Relaxed structures from a DFT study of Al on N's site in a stack of amorphous HfO2 between TiN(111) electrodes with 5.2 more O per nm²

They can include metastable forms and reference structures, such as a clean host or a free molecule. Learned potentials proposed many of the starting structures, and made any amorphous part.

A periodic cell (AlHf53N44O118Ti60, net moment 0.8 μB), relaxed in r2SCAN:
276
Lattice="10.79 0 0 0.415 10.782 0 -0.3295 0.1799 26.0816" pbc="T T T"
Ti 8.219 1.585 0.019
Ti 6.916 6.581 0.033
Ti 4.935 8.742 0.025
Ti 7.813 9.526 0.011
Ti 6.097 3.728 0.062
N 0.752 0.596 1.091
N 3.635 1.308 1.064
N 6.533 2.022 1.103
N 9.459 2.762 1.125
N 1.559 3.494 1.063
N 4.433 4.221 1.073
N 7.394 4.905 1.121
N 10.285 5.637 1.116
N 2.414 6.366 1.074
N 8.202 7.799 1.103
N 0.322 8.501 1.056
N 3.232 9.263 1.052
N 6.164 9.962 1.117
N 9.08 10.673 1.093
N 5.298 7.08 1.153
Ti 6.964 0.37 2.294
Ti 9.895 1.047 2.275
Ti 1.988 1.786 2.265
Ti 4.894 2.513 2.281
Ti 7.79 3.219 2.299
Ti 10.713 3.963 2.284
Ti 2.822 4.684 2.264
Ti 5.716 5.396 2.295
Ti 8.636 6.104 2.319
Ti 0.759 6.838 2.258
Ti 3.649 7.546 2.285
Ti 6.577 8.257 2.323
Ti 9.476 8.989 2.299
Ti 1.589 9.72 2.284
Ti 4.48 10.436 2.269
N 2.418 0.113 3.519
N 5.318 0.822 3.547
N 8.236 1.542 3.54
N 0.351 2.283 3.528
N 3.24 2.984 3.525
N 6.154 3.696 3.548
N 9.061 4.424 3.55
N 1.174 5.145 3.535
N 4.078 5.869 3.54
N 9.89 7.289 3.542
N 2.001 8.029 3.532
N 4.919 8.747 3.549
N 10.738 10.162 3.542
N 6.993 6.576 3.565
N 7.829 9.444 3.568
Ti 0.769 0.669 4.736
Ti 0.314 8.428 4.725
Ti 3.651 1.253 4.797
Ti 6.58 1.991 4.81
Ti 9.473 2.765 4.781
Ti 1.621 3.451 4.792
Ti 4.501 4.184 4.789
Ti 7.42 4.898 4.802
Ti 10.312 5.602 4.812
Ti 2.435 6.345 4.785
Ti 5.346 7.043 4.799
Ti 3.301 9.2 4.762
Ti 6.181 9.921 4.809
Ti 9.061 10.655 4.76
Ti 8.245 7.739 4.855
N 9.891 1.062 5.902
N 2.867 4.648 5.929
N 0.802 6.784 5.936
N 7.005 0.325 6.006
N 2.03 1.801 5.998
N 4.915 2.482 5.966
N 7.856 3.187 5.985
N 5.785 5.365 5.978
N 8.662 6.044 6.018
N 3.684 7.505 5.99
N 4.509 10.419 5.998
N 10.746 3.885 6.051
N 6.622 8.252 6.053
N 9.564 8.959 6.065
Al 10.781 10.199 6.928
Ti 2.38 0.066 7.125
Ti 8.252 1.524 7.121
Ti 3.307 3.011 7.092
Ti 6.214 3.645 7.097
Ti 1.255 5.128 7.071
Ti 4.129 5.776 7.072
Ti 9.986 7.155 7.106
Ti 2.003 7.977 7.139
Ti 4.911 8.765 7.082
Ti 5.365 0.841 7.179
Ti 0.347 2.133 7.158
Ti 9.04 4.389 7.203
Ti 7.023 6.508 7.191
Ti 7.894 9.474 7.203
O 6.595 1.987 8.202
O 3.667 1.337 8.294
O 5.332 7.019 8.318
O 6.161 9.887 8.343
O 4.651 4.197 8.35
O 10.434 5.494 8.36
O 8.309 7.643 8.362
O 9.484 2.595 8.513
O 2.455 6.225 8.488
O 0.418 8.126 8.495
O 3.362 9.071 8.46
O 1.721 3.527 8.59
O 7.341 4.679 8.58
O 1.066 0.95 8.75
O 8.587 10.115 9.34
Ti 9.737 0.521 9.375
Hf 1.535 9.69 9.383
Hf 3.84 7.25 9.63
Hf 9.55 8.204 9.845
Hf 2.542 1.968 9.873
Hf 0.856 5.071 10.013
Hf 5.912 4.255 10.062
Hf 6.758 9.793 10.309
Hf 8.858 2.826 10.504
O 4.262 2.905 10.705
O 4.723 0.241 10.811
O 6.872 2.6 10.807
O 4.526 5.664 10.812
O 10.658 6.81 10.784
O 2.496 8.322 10.772
O 5.274 8.392 10.82
O 10.826 9.549 10.94
O 2.069 0.231 10.964
O 10.142 4.274 10.999
O 10.245 1.502 11.139
O 1.699 3.318 11.24
O 8.08 8.427 11.235
O 7.222 5.587 11.391
O 2.043 5.808 11.545
Hf 3.916 9.677 11.868
O 7.382 10.795 12.042
Hf 5.522 1.652 12.102
Hf 3.39 4.225 12.152
Hf 1.098 7.534 12.24
Hf 0.373 0.143 12.437
Hf 5.631 6.524 12.434
O 8.774 3.09 12.631
Hf 0.21 3.44 12.973
O 2.017 9.347 12.983
Hf 8.261 5.077 13.116
O 4.212 8.03 13.096
Hf 8.459 9.257 13.088
O 4.081 2.611 13.311
O 10.129 8.026 13.344
O 9.42 0.127 13.447
O 1.383 1.556 13.358
O 4.757 10.763 13.414
O 6.888 7.928 13.516
O 10.307 5.285 13.582
O 4.232 5.395 13.597
O 1.996 4.018 13.893
O 6.364 1.836 14.096
O 1.719 6.932 14.118
Hf 8.539 1.754 14.422
Hf 5.653 3.933 14.409
O 10.267 2.583 14.646
O 7.784 3.823 14.693
Hf 3.139 8.496 14.762
Hf 2.64 2.115 14.917
O 7.787 10.163 14.856
Hf 5.418 0.2 15.126
O 8.464 6.303 15.061
Hf 10.553 6.789 15.222
Hf 2.788 5.365 15.381
Hf 6.291 7.271 15.357
O 2.2 10.165 15.377
O 3.953 3.695 15.614
O 4.138 6.935 15.613
O 5.17 9.125 15.653
O 6.055 5.356 15.91
O 10.166 8.695 16.01
O 3.973 1.107 16.125
O 0.869 5.257 16.154
O 8.556 1.234 16.449
Hf 8.259 4.739 16.514
O 1.795 7.579 16.455
O 1.621 2.485 16.583
Hf 8.694 9.917 16.773
O 7.279 8.234 16.912
Hf 1.201 9.481 16.924
O 6.855 3.295 16.965
O 6.737 10.843 17.24
O 9.76 3.561 17.27
O 9.705 6.22 17.371
O 3.31 5.216 17.463
Hf 10.626 1.738 17.685
O 3.413 9.064 17.705
O 10.445 10.546 17.73
Hf 5.353 4.722 17.802
O 1.577 0.377 17.897
Hf 5.424 9.253 17.9
O 7.267 5.558 18.026
Hf 3.021 1.855 18.244
Hf 0.339 4.835 18.156
Hf 2.98 7.098 18.168
Hf 7.163 1.829 18.259
O 5.066 7.075 18.253
O 5.025 2.755 18.379
Hf 8.248 7.24 18.6
O 8.681 9.28 18.799
O 1.176 8.68 18.897
O 1.022 2.778 19.05
O 4.561 10.83 19.036
O 9.098 1.728 19.176
O 1.589 5.994 19.332
Hf 2.674 10.048 19.585
O 7.225 3.362 19.789
O 9.878 4.664 19.825
O 6.044 8.824 19.802
O 6.295 1.058 19.938
O 5.118 5.029 19.869
Hf 10.37 9.426 19.961
O 3.351 2.697 20.112
O 3.413 7.832 20.141
O 7.539 6.708 20.354
O 1 10.912 20.367
Hf 5.323 2.958 20.497
Hf 5.379 6.905 20.598
Hf 8.961 3.056 20.77
Hf 1.777 1.788 20.981
Hf 5.606 10.518 20.963
Hf 9.516 6.29 21.099
Hf 1.976 6.688 21.241
O 0.153 7.782 21.161
O 3.389 10.689 21.539
O -0.034 2.569 21.875
O 4.993 1.494 22.041
O 3.722 5.995 22.006
O 10.096 10.046 22.049
O 8.602 4.649 22.116
O 0.668 5.434 22.177
O 7.334 10.126 22.223
O 7.901 1.978 22.326
O 5.133 8.833 22.306
O 5.724 3.925 22.428
O 2.62 3.251 22.474
O 6.311 6.627 22.476
O 1.971 8.272 22.571
O 8.958 7.516 22.664
Hf 7.137 8.348 23.11
Hf 8.528 0.315 23.245
Hf 0.807 3.717 23.307
Hf 10.803 8.452 23.259
Hf 3.479 9.338 23.303
Hf 3.915 4.55 23.355
Hf 7.231 5.116 23.431
Hf 6.092 2.118 23.531
O 9.125 9.286 24.555
O 1.192 9.783 24.616
O 6.787 0.545 24.682
O 1.511 2.151 24.743
O 4.523 2.814 24.713
O 7.344 3.444 24.725
O 2.38 4.869 24.679
O 5.352 5.455 24.735
O 9.508 1.243 24.785
O 10.332 4.149 24.831
O 8.168 6.264 24.822
O 0.334 7.096 24.774
O 3.435 7.855 24.783
O 4.122 10.588 24.765
O 6.298 8.469 24.89
Ti 2.008 0.376 25.953
Ti 4.958 1.013 26.011
Ti -0.034 2.426 26.04
Ti 2.858 3.134 26.031
Ti 0.796 5.416 26.027
Ti 3.743 6.16 26.032
Ti 9.492 7.428 26.044
Ti 1.682 8.223 26.016
Ti 10.441 10.38 26.02
Ti 8.741 4.622 26.072

A periodic cell (Hf53N45O118Ti60), relaxed in r2SCAN:
276
Lattice="10.79 0 0 0.415 10.782 0 -0.3295 0.1799 26.0816" pbc="T T T"
Ti 8.172 1.615 0.038
Ti 9.02 4.477 0.003
Ti 6.857 6.625 0.037
Ti 4.877 8.794 0.034
Ti 7.751 9.569 0.028
Ti 6.037 3.769 0.066
N 0.677 0.639 1.118
N 3.556 1.348 1.085
N 6.479 2.061 1.112
N 9.4 2.81 1.141
N 1.493 3.534 1.071
N 4.373 4.262 1.077
N 7.333 4.943 1.12
N 10.222 5.685 1.12
N 2.342 6.414 1.084
N 5.236 7.127 1.147
N 8.141 7.849 1.112
N 11.048 8.549 1.075
N 3.164 9.309 1.068
N 6.107 10.014 1.131
N 9.02 10.715 1.127
Ti 6.917 0.411 2.331
Ti 9.817 1.112 2.312
Ti 1.909 1.825 2.283
Ti 4.833 2.557 2.284
Ti 7.731 3.275 2.308
Ti 10.637 4.013 2.292
Ti 2.754 4.73 2.256
Ti 5.651 5.446 2.298
Ti 8.57 6.16 2.305
Ti 0.678 6.891 2.276
Ti 3.583 7.589 2.271
Ti 6.5 8.312 2.33
Ti 9.403 9.038 2.325
Ti 1.518 9.768 2.302
Ti 4.431 10.479 2.272
N 2.347 0.159 3.535
N 3.163 3.028 3.52
N 6.083 3.745 3.543
N 8.99 4.482 3.549
N 1.098 5.194 3.533
N 4.002 5.924 3.528
N 6.912 6.623 3.548
N 1.935 8.081 3.533
N 4.865 8.803 3.539
N 5.259 0.874 3.559
N 8.178 1.586 3.585
N 0.27 2.315 3.558
N 9.82 7.352 3.561
N 7.769 9.505 3.595
N 10.648 10.225 3.576
Ti 3.585 1.323 4.792
Ti 6.521 2.055 4.798
Ti 9.4 2.821 4.815
Ti 1.527 3.507 4.782
Ti 4.405 4.229 4.763
Ti 7.338 4.959 4.797
Ti 10.232 5.653 4.821
Ti 2.362 6.388 4.771
Ti 5.271 7.111 4.801
Ti 8.138 7.788 4.806
Ti 0.273 8.583 4.837
Ti 3.245 9.251 4.761
Ti 0.669 0.601 4.873
Ti 6.132 9.998 4.856
Ti 9.052 10.678 4.922
N 4.834 2.532 5.947
N 2.775 4.704 5.904
N 5.68 5.451 5.94
N 1.94 1.838 5.998
N 7.775 3.29 5.974
N 10.653 3.984 6.015
N 8.584 6.118 6.021
N 0.719 6.829 5.951
N 3.605 7.58 5.979
N 9.419 8.972 6.03
N 1.559 9.721 5.979
N 4.466 10.463 5.991
N 6.948 0.399 6.076
N 9.829 1.143 6.098
N 6.547 8.296 6.064
Ti 6.089 3.761 7
Ti 4.02 5.845 7.038
Ti 1.917 8.07 7.043
Ti 2.389 0.12 7.054
Ti 0.29 2.323 7.121
Ti 3.21 3.078 7.073
Ti 1.173 5.151 7.067
Ti 9.879 7.312 7.068
Ti 4.844 8.8 7.123
Ti 5.272 0.901 7.192
Ti 8.083 1.694 7.165
Ti 8.987 4.45 7.217
Ti 6.941 6.549 7.2
Ti 7.83 9.456 7.197
O 3.58 1.389 8.311
O 6.385 2.245 8.323
O 4.481 4.215 8.294
O 5.166 7.057 8.316
O 10.394 5.59 8.384
O 8.227 7.615 8.404
O 0.356 8.357 8.441
O 3.195 9.201 8.354
O 6.143 9.943 8.368
O 9.45 2.722 8.491
O 7.196 4.81 8.486
O 2.407 6.273 8.493
O 0.95 0.792 8.559
O 1.606 3.508 8.582
Ti 9.627 0.496 8.941
O 8.715 9.971 9.225
Hf 1.554 9.678 9.487
Hf 2.418 1.945 9.846
Hf 5.88 3.876 9.803
Hf 3.825 6.953 9.809
Hf 9.585 8.045 9.857
Hf 0.837 5.019 10.013
Hf 6.83 9.706 10.288
Hf 8.936 2.563 10.551
O 4.229 2.725 10.682
O 2.623 8.305 10.733
O 4.822 0.121 10.819
O 4.768 5.441 10.791
O 10.716 6.69 10.819
O 5.352 8.282 10.782
O 2.125 0.183 10.914
O 6.942 2.461 10.855
O 10.36 1.214 10.971
O 10.196 4.105 10.992
O 0.226 9.235 11.118
O 8.186 8.412 11.238
O 1.75 3.315 11.269
O 2.283 5.838 11.333
O 7.502 5.702 11.565
Hf 4.03 9.577 11.853
O 7.458 10.704 12.046
Hf 5.571 1.534 12.132
Hf 3.503 4.135 12.14
Hf 1.168 7.511 12.223
Hf 5.823 6.415 12.426
Hf 0.857 10.839 12.444
O 8.928 2.907 12.678
Hf 0.298 3.352 13.011
O 2.155 9.291 12.974
O 4.342 7.967 13.096
Hf 8.541 9.203 13.108
Hf 8.407 4.967 13.16
O 1.461 1.492 13.337
O 4.151 2.538 13.326
O 10.224 7.944 13.39
O 4.854 10.703 13.407
O 9.926 10.839 13.457
O 10.454 5.207 13.564
O 4.336 5.316 13.565
O 6.988 7.912 13.559
O 2.093 3.965 13.889
O 6.439 1.771 14.103
O 1.822 6.88 14.09
Hf 5.746 3.87 14.419
Hf 8.627 1.676 14.458
O 10.377 2.482 14.721
O 7.872 3.717 14.731
Hf 3.216 8.456 14.74
Hf 2.702 2.067 14.929
O 7.884 10.169 14.87
O 8.597 6.201 15.049
Hf 5.488 0.158 15.138
Hf 10.641 6.756 15.221
Hf 2.866 5.313 15.37
Hf 6.319 7.231 15.352
O 2.257 10.126 15.363
O 4.032 3.652 15.621
O 4.204 6.883 15.595
O 5.22 9.087 15.662
O 6.138 5.31 15.915
O 10.226 8.659 16.026
O 4.034 1.064 16.124
O 0.948 5.222 16.163
O 1.857 7.552 16.442
O 8.623 1.197 16.509
Hf 8.319 4.701 16.529
O 1.703 2.466 16.604
Hf 8.749 9.875 16.793
O 7.342 8.19 16.898
Hf 1.263 9.45 16.919
O 6.906 3.257 16.99
O 6.786 10.805 17.247
O 9.818 3.533 17.285
O 9.765 6.186 17.391
O 3.374 5.195 17.462
Hf -0.124 1.704 17.683
O 3.456 9.041 17.708
Hf 5.409 4.689 17.802
O 10.5 10.496 17.77
O 1.622 0.356 17.891
Hf 5.467 9.226 17.907
O 7.319 5.522 18.038
Hf 0.393 4.807 18.164
Hf 3.027 7.072 18.17
Hf 3.067 1.837 18.253
Hf 7.211 1.791 18.276
O 5.116 7.065 18.251
O 5.06 2.731 18.39
Hf 8.299 7.203 18.596
O 8.699 9.254 18.812
O 1.226 8.655 18.901
O 4.599 10.813 19.039
O 1.053 2.757 19.059
O 9.142 1.71 19.196
O 1.637 5.976 19.34
Hf 2.711 10.036 19.588
O 7.254 3.349 19.792
O 9.914 4.653 19.839
O 6.069 8.815 19.82
O 5.152 5.02 19.87
Hf 10.407 9.427 19.94
O 6.333 1.042 19.956
O 3.379 2.693 20.123
O 3.454 7.823 20.144
O 7.57 6.689 20.349
O 1.035 10.902 20.367
Hf 5.35 2.953 20.5
Hf 5.421 6.897 20.599
Hf 8.985 3.061 20.772
Hf 1.789 1.792 20.976
Hf 5.63 10.512 20.97
Hf 9.545 6.291 21.111
Hf 1.995 6.708 21.241
O 0.173 7.794 21.161
O 3.417 10.689 21.541
O -0.032 2.556 21.887
O 5.007 1.498 22.044
O 3.732 6.006 22.016
O 10.104 10.072 22.043
O 8.618 4.653 22.131
O 0.685 5.448 22.178
O 7.348 10.13 22.246
O 7.88 1.999 22.347
O 5.159 8.848 22.328
O 5.712 3.944 22.438
O 2.597 3.255 22.485
O 6.336 6.653 22.48
O 1.979 8.309 22.574
O 8.98 7.53 22.66
Hf 8.527 0.329 23.234
Hf 7.167 8.362 23.161
Hf 0.781 3.728 23.32
Hf 10.807 8.48 23.254
Hf 3.507 9.354 23.296
Hf 3.889 4.563 23.365
Hf 7.23 5.128 23.421
Hf 6.076 2.144 23.541
O 9.032 9.316 24.542
O 1.098 9.818 24.64
O 6.729 0.588 24.7
O 4.492 2.827 24.713
O 7.302 3.481 24.743
O 2.339 4.892 24.679
O 5.305 5.488 24.735
O 9.448 1.274 24.802
O 1.458 2.184 24.76
O 10.284 4.186 24.83
O 8.102 6.319 24.818
O 0.288 7.134 24.782
O 3.379 7.896 24.802
O 4.063 10.627 24.771
O 6.234 8.51 24.903
Ti 1.939 0.407 25.964
Ti 4.875 1.056 26.044
Ti 2.805 3.174 26.041
Ti 0.736 5.461 26.031
Ti 3.677 6.195 26.034
Ti 1.617 8.265 26.03
Ti 10.375 10.427 26.047
Ti -0.096 2.462 26.057
Ti 9.444 7.483 26.055
